Relaxed structures: Fm-3m PbSe(100) on Fm-3m LiF(100)

2 cells of PbSe(100) on 5 of LiF(100), with [010] along [01-3]; the film is strained by +2.1% and +2.1% in the plane and −0.4% along its normal. The learned potential PET-MAD placed the film on the substrate, for up to three pairs of terminations. DFT then relaxed up to 6 Å on each side of the interface, with the rest of the substrate held and the rest of the film rigid, and the same atoms of each slab alone.

The interface (45 F, 45 Li, 16 Pb and 16 Se atoms), relaxed in r2SCAN+rVV10:
122
Lattice="2.8046 5.6093 0 -5.6093 2.8046 0 0 0 53.76" pbc="T T F"
F -1.398 1.402 6.735
F -4.202 4.207 6.735
F -1.398 4.207 6.735
F 1.407 4.207 6.735
F -1.398 7.011 6.735
Li -2.803 2.803 6.817
Li 0.001 2.803 6.817
Li -2.803 5.607 6.817
Li 0.001 5.607 6.817
Li -2.803 8.412 6.817
Li -1.398 1.404 8.751
F -5.607 2.804 8.762
F -2.802 2.804 8.762
F 0.003 2.804 8.762
Li -4.203 4.209 8.751
Li -1.398 4.209 8.751
Li 1.407 4.209 8.751
F -2.802 5.609 8.762
F 0.003 5.609 8.762
Li -1.398 7.013 8.751
Li 0 0 10.751
F -1.402 1.402 10.751
Li -2.805 2.805 10.751
Li 0 2.805 10.751
F -4.207 4.207 10.751
F -1.402 4.207 10.751
F 1.402 4.207 10.751
Li -2.805 5.609 10.751
Li 0 5.609 10.751
F -1.402 7.012 10.751
F 0 0 12.734
Li -1.402 1.402 12.734
F -2.805 2.805 12.734
F 0 2.805 12.734
Li -4.207 4.207 12.734
Li -1.402 4.207 12.734
Li 1.402 4.207 12.734
F -2.805 5.609 12.734
F 0 5.609 12.734
Li -1.402 7.012 12.734
Li 0 0 14.717
F -1.402 1.402 14.717
Li -2.805 2.805 14.717
Li 0 2.805 14.717
F -4.207 4.207 14.717
F -1.402 4.207 14.717
F 1.402 4.207 14.717
Li -2.805 5.609 14.717
Li 0 5.609 14.717
F -1.402 7.012 14.717
F 0 0 16.7
Li -1.402 1.402 16.7
F -2.805 2.805 16.7
F 0 2.805 16.7
Li -4.207 4.207 16.7
Li -1.402 4.207 16.7
Li 1.402 4.207 16.7
F -2.805 5.609 16.7
F 0 5.609 16.7
Li -1.402 7.012 16.7
F -1.401 1.404 18.688
Li -2.807 2.808 18.686
Li -0.001 2.807 18.688
F -4.209 4.21 18.691
F -1.403 4.207 18.69
F 1.404 4.204 18.691
Li -2.808 5.608 18.688
Li -0.002 5.607 18.686
Li 2.803 5.609 18.686
F -1.405 7.011 18.689
F -0.001 0.001 20.677
Li -1.394 1.4 20.671
F -2.805 2.818 20.659
F 0.009 2.803 20.699
Li -4.206 4.22 20.692
Li -1.406 4.208 20.694
Li 1.396 4.194 20.693
F -2.817 5.611 20.7
F -0.003 5.597 20.658
Li -1.415 7.014 20.672
F -1.422 1.378 22.617
Li -2.779 2.781 22.581
Li -0.029 5.633 22.578
Li 2.801 5.608 22.632
F -1.387 7.037 22.62
Li -0.033 2.778 22.722
F -1.404 4.208 22.696
Li -2.777 5.637 22.728
F -4.191 4.193 22.771
F 1.38 4.222 22.766
Se -0.624 2.15 25.734
Se -2.238 6.266 25.732
Pb -3.602 3.653 25.756
Pb 0.735 4.761 25.756
Se -3.54 3.492 28.647
Se 0.673 4.926 28.646
Pb -0.747 2.107 28.662
Pb -2.13 6.306 28.661
Se -0.738 2.103 31.805
Pb -3.542 3.506 31.805
Pb 0.665 4.908 31.805
Se -2.14 6.31 31.805
Pb -0.738 2.103 34.865
Se -3.542 3.506 34.865
Se 0.665 4.908 34.865
Pb -2.14 6.31 34.865
Se -0.738 2.103 37.926
Pb -3.542 3.506 37.926
Pb 0.665 4.908 37.926
Se -2.14 6.31 37.926
Pb -0.738 2.103 40.986
Se -3.542 3.506 40.986
Se 0.665 4.908 40.986
Pb -2.14 6.31 40.986
Se -0.738 2.09 44.191
Pb -3.541 3.496 44.204
Pb 0.666 4.898 44.204
Se -2.14 6.297 44.191
Pb -0.743 2.102 47.049
Pb -2.145 6.309 47.049
Se -3.536 3.482 47.082
Se 0.671 4.884 47.082

The strained slab of Fm-3m PbSe(100) alone (16 Pb and 16 Se atoms), relaxed in r2SCAN+rVV10:
32
Lattice="2.8046 5.6093 0 -5.6093 2.8046 0 0 0 34.56" pbc="T T F"
Se -0.659 2.144 6.591
Pb -3.672 3.439 6.649
Se -2.161 6.407 6.591
Pb 0.682 4.769 6.651
Pb -0.762 2.098 9.503
Se -3.526 3.53 9.528
Se 0.663 4.941 9.527
Pb -2.14 6.295 9.505
Se -0.749 2.101 12.684
Pb -3.554 3.503 12.684
Pb 0.653 4.906 12.684
Se -2.152 6.308 12.684
Pb -0.749 2.101 15.744
Se -3.554 3.503 15.744
Se 0.653 4.906 15.744
Pb -2.152 6.308 15.744
Se -0.749 2.101 18.805
Pb -3.554 3.503 18.805
Pb 0.653 4.906 18.805
Se -2.152 6.308 18.805
Pb -0.749 2.101 21.865
Se -3.554 3.503 21.865
Se 0.653 4.906 21.865
Pb -2.152 6.308 21.865
Se -0.749 2.088 25.07
Pb -3.553 3.494 25.083
Pb 0.654 4.896 25.083
Se -2.152 6.295 25.07
Pb -0.755 2.1 27.928
Pb -2.157 6.307 27.928
Se -3.548 3.48 27.961
Se 0.659 4.882 27.961
